Relaxed surfaces of Ti2PbC (P63/mmc)

Miller indices refer to the conventional cell with roughly a = 3.2 Å, c = 13.9 Å. A slab's termination, or an adsorbate's site, needn't be the most stable one. Unless it was free, the lattice is the bulk crystal's, which may come from another functional.

A (10-10) slab (8 C, 8 Pb and 16 Ti atoms), relaxed in RPBE with the first 16 atoms held:
32
Lattice="3.2506 0 0 0 14.188 0 0 0 26.8988" pbc="T T F"
Ti 1.625 1.078 11.103
Ti 1.625 6.016 11.103
Pb 1.625 10.641 11.103
C 0 0 12.042
C 0 7.094 12.042
Pb 1.625 3.547 12.98
Ti 1.625 8.172 12.98
Ti 1.625 13.11 12.98
Ti 0 1.078 13.919
Ti 0 6.016 13.919
Pb 0 10.641 13.919
C 1.625 0 14.857
C 1.625 7.094 14.857
Pb 0 3.547 15.795
Ti 0 8.172 15.795
Ti 0 13.11 15.795
Pb 1.625 3.547 7.102
Ti 0 1.098 8.511
Ti 0 5.996 8.511
C 1.625 7.145 9.22
C 1.625 14.137 9.22
Pb 0 3.547 10.051
Ti 0 8.179 10.226
Ti 0 13.103 10.226
Ti 1.625 1.085 16.672
Ti 1.625 6.009 16.672
Pb 1.625 10.641 16.848
C 0 0.051 17.679
C 0 7.043 17.679
Ti 1.625 8.192 18.388
Ti 1.625 13.09 18.388
Pb 0 10.641 19.797

A (10-10) slab (8 C, 8 Pb and 16 Ti atoms), relaxed in RPBE with the first 16 atoms held:
32
Lattice="3.2506 0 0 0 14.188 0 0 0 26.8988" pbc="T T F"
Pb 1.625 3.547 5.852
Ti 0 1.098 7.261
Ti 0 5.996 7.261
C 1.625 7.145 7.97
C 1.625 14.137 7.97
Pb 0 3.547 8.801
Ti 0 8.179 8.976
Ti 0 13.103 8.976
Ti 1.625 1.078 9.853
Ti 1.625 6.016 9.853
Pb 1.625 10.641 9.853
C 0 0 10.792
C 0 7.094 10.792
Pb 1.625 3.547 11.73
Ti 1.625 8.172 11.73
Ti 1.625 13.11 11.73
Ti 0 1.107 12.639
Ti 0 5.987 12.639
Pb 0 10.641 12.659
C 1.625 0.011 13.551
C 1.625 7.083 13.551
Ti 0 8.205 14.441
Ti 0 13.077 14.441
Pb 0 3.547 14.926
Ti 1.625 1.04 15.396
Ti 1.625 6.054 15.396
Pb 1.625 10.641 15.546
C 0 7.12 16.368
C 0 14.162 16.368
Ti 1.625 8.242 17.092
Ti 1.625 13.04 17.092
Pb 0 10.641 18.515

A (10-10) slab with H added as an adsorbate (16 C, 1 H, 16 Pb and 32 Ti atoms), relaxed in RPBE with the first 32 atoms held:
65
Lattice="6.5012 0 0 0 14.188 0 0 0 26.8988" pbc="T T F"
Pb 1.625 3.547 5.852
Pb 4.876 3.547 5.852
Ti 0 1.098 7.261
Ti 3.251 1.098 7.261
Ti 0 5.996 7.261
Ti 3.251 5.996 7.261
C 1.625 7.145 7.97
C 4.876 7.145 7.97
C 1.625 14.137 7.97
C 4.876 14.137 7.97
Pb 0 3.547 8.801
Pb 3.251 3.547 8.801
Ti 0 8.179 8.976
Ti 3.251 8.179 8.976
Ti 0 13.103 8.976
Ti 3.251 13.103 8.976
Ti 1.625 1.078 9.853
Ti 4.876 1.078 9.853
Ti 1.625 6.016 9.853
Ti 4.876 6.016 9.853
Pb 1.625 10.641 9.853
Pb 4.876 10.641 9.853
C 0 0 10.792
C 3.251 0 10.792
C 0 7.094 10.792
C 3.251 7.094 10.792
Pb 1.625 3.547 11.73
Pb 4.876 3.547 11.73
Ti 1.625 8.172 11.73
Ti 4.876 8.172 11.73
Ti 1.625 13.11 11.73
Ti 4.876 13.11 11.73
Ti 0 1.107 12.637
Ti 3.251 1.108 12.636
Ti 0 5.985 12.638
Ti 3.251 5.99 12.637
Pb 0 10.644 12.69
Pb 3.251 10.635 12.706
C 1.627 0.007 13.546
C 4.875 0.007 13.546
C 1.63 7.089 13.552
C 4.871 7.089 13.552
Ti 0 8.203 14.428
Ti 0 13.078 14.442
Ti 3.251 13.078 14.447
Ti 3.251 8.195 14.481
Pb 3.251 3.535 14.881
Pb 0 3.552 14.884
Ti 1.624 1.064 15.366
Ti 4.878 1.064 15.366
Ti 1.648 6.028 15.369
Ti 4.854 6.028 15.369
Pb 1.612 10.614 15.651
Pb 4.89 10.614 15.651
C 0 0.008 16.347
C 3.251 0.012 16.348
C 0 7.027 16.256
C 3.251 7.106 16.384
Ti 1.626 13.088 17.078
Ti 4.875 13.088 17.078
Ti 1.494 8.154 17.172
Ti 5.007 8.154 17.172
H 0 8.069 18.395
Pb 3.251 10.63 18.588
Pb 0 10.903 18.717

A (10-10) slab with H added as an adsorbate (16 C, 1 H, 16 Pb and 32 Ti atoms), relaxed in RPBE with the first 32 atoms held:
65
Lattice="6.5012 0 0 0 14.188 0 0 0 26.8988" pbc="T T F"
Pb 1.625 3.547 5.852
Pb 4.876 3.547 5.852
Ti 0 1.098 7.261
Ti 3.251 1.098 7.261
Ti 0 5.996 7.261
Ti 3.251 5.996 7.261
C 1.625 7.145 7.97
C 4.876 7.145 7.97
C 1.625 14.137 7.97
C 4.876 14.137 7.97
Pb 0 3.547 8.801
Pb 3.251 3.547 8.801
Ti 0 8.179 8.976
Ti 3.251 8.179 8.976
Ti 0 13.103 8.976
Ti 3.251 13.103 8.976
Ti 1.625 1.078 9.853
Ti 4.876 1.078 9.853
Ti 1.625 6.016 9.853
Ti 4.876 6.016 9.853
Pb 1.625 10.641 9.853
Pb 4.876 10.641 9.853
C 0 0 10.792
C 3.251 0 10.792
C 0 7.094 10.792
C 3.251 7.094 10.792
Pb 1.625 3.547 11.73
Pb 4.876 3.547 11.73
Ti 1.625 8.172 11.73
Ti 4.876 8.172 11.73
Ti 1.625 13.11 11.73
Ti 4.876 13.11 11.73
Ti 0 1.107 12.644
Ti 3.251 1.108 12.64
Ti 0 5.985 12.635
Ti 3.251 5.982 12.638
Pb 3.251 10.637 12.658
Pb 0 10.653 12.669
C 1.625 7.079 13.55
C 4.876 7.079 13.55
C 1.627 0.007 13.552
C 4.874 0.007 13.552
Ti 0 8.201 14.439
Ti 3.251 8.199 14.439
Ti 3.251 13.062 14.434
Ti 0 13.105 14.475
Pb 3.251 3.548 14.931
Pb 0 3.552 14.876
Ti 1.678 1.04 15.388
Ti 4.824 1.04 15.388
Ti 1.626 6.048 15.394
Ti 4.875 6.048 15.394
Pb 1.625 10.632 15.54
Pb 4.876 10.632 15.54
C 0 7.111 16.363
C 3.251 7.109 16.366
C 3.251 14.151 16.365
C 0 14.185 16.458
H 0 1.139 16.703
Ti 1.624 8.233 17.088
Ti 4.877 8.233 17.088
Ti 1.665 13.011 17.101
Ti 4.836 13.011 17.101
Pb 0 10.627 18.504
Pb 3.251 10.617 18.508
